Relaxed structures: R-3m Bi(0001) on Fm-3m Cu(111)

4 cells of Bi(0001) on 13 of Cu(111), with [2-1-10] along [3-41]; the film is strained by +0.6% and +0.6% in the plane and −0.6% along its normal. The learned potential PET-MAD placed the film on the substrate, for up to three pairs of terminations. DFT then relaxed up to 6 Å on each side of the interface, with the rest of the substrate held and the rest of the film rigid, and the same atoms of each slab alone.

The strained slab of R-3m Bi(0001) alone (Bi24), relaxed in r2SCAN+rVV10:
24
Lattice="-2.5239 8.7432 0 -6.3098 -6.5574 0 0 0 23.04" pbc="T T F"
Bi -5.569 -3.923 6.612
Bi -2.414 -0.645 6.612
Bi -6.831 0.448 6.612
Bi -3.676 3.727 6.612
Bi -7.463 -2.109 8.226
Bi -4.309 1.169 8.226
Bi -8.725 2.262 8.226
Bi -5.571 5.541 8.226
Bi -4.945 -1.404 10.698
Bi -1.79 1.875 10.698
Bi -6.207 2.968 10.698
Bi -3.052 6.247 10.698
Bi -5.577 -3.963 12.294
Bi -2.422 -0.684 12.294
Bi -6.839 0.409 12.294
Bi -3.684 3.687 12.294
Bi -7.482 -2.136 14.831
Bi -4.327 1.143 14.831
Bi -8.744 2.236 14.831
Bi -5.589 5.514 14.831
Bi -4.954 -1.408 16.416
Bi -1.799 1.871 16.416
Bi -6.216 2.964 16.416
Bi -3.061 6.242 16.416
